Relaxed surfaces of ScInNi2 (Fm-3m)

Miller indices refer to the conventional cell with roughly a = 6.2 Å. A slab's termination, or an adsorbate's site, needn't be the most stable one. Unless it was free, the lattice is the bulk crystal's, which may come from another functional.

A (110) slab (4 In, 8 Ni and 4 Sc atoms), relaxed in RPBE:
16
Lattice="4.4887 0 0 0 6.348 0 0 0 21.6331" pbc="T T F"
In 0 3.174 7.27
Sc 0 0 7.474
Ni 2.244 1.738 7.653
Ni 2.244 4.61 7.653
Ni 0 1.59 9.582
Ni 0 4.758 9.582
In 2.244 0 9.699
Sc 2.244 3.174 9.76
Sc 0 0 11.873
In 0 3.174 11.934
Ni 2.244 1.584 12.051
Ni 2.244 4.764 12.051
Ni 0 1.436 13.98
Ni 0 4.912 13.98
Sc 2.244 3.174 14.16
In 2.244 0 14.363

A (110) slab with C added as an adsorbate (1 C, 8 In, 16 Ni and 8 Sc atoms), relaxed in RPBE with the first 16 atoms held:
33
Lattice="4.4887 6.348 0 -4.4887 6.348 0 0 0 21.6331" pbc="T T F"
In 0 3.174 6.02
In 0 9.522 6.02
Sc 0 0 6.224
Sc 0 6.348 6.224
Ni -2.244 4.61 6.403
Ni 2.244 4.61 6.403
Ni -2.244 8.086 6.403
Ni 2.244 8.086 6.403
Ni 0 1.59 8.332
Ni 0 4.758 8.332
Ni 0 7.938 8.332
Ni 0 11.106 8.332
In -2.244 6.348 8.449
In 2.244 6.348 8.449
Sc -2.244 3.174 8.51
Sc 2.244 3.174 8.51
Sc 0 0.018 10.623
Sc 0 6.33 10.623
In 0 3.174 10.678
In 0 9.522 10.676
Ni -2.268 4.756 10.785
Ni 2.269 4.756 10.784
Ni -2.22 7.94 10.784
Ni 2.221 7.94 10.785
Ni -0.002 7.769 12.713
Ni -0.002 11.275 12.713
Ni -0.002 1.387 12.93
Ni -0.002 4.961 12.93
Sc -2.197 9.522 12.968
Sc 2.195 9.522 12.969
In -2.246 6.348 13.077
In 2.242 6.348 13.077
C -0.001 3.174 13.268
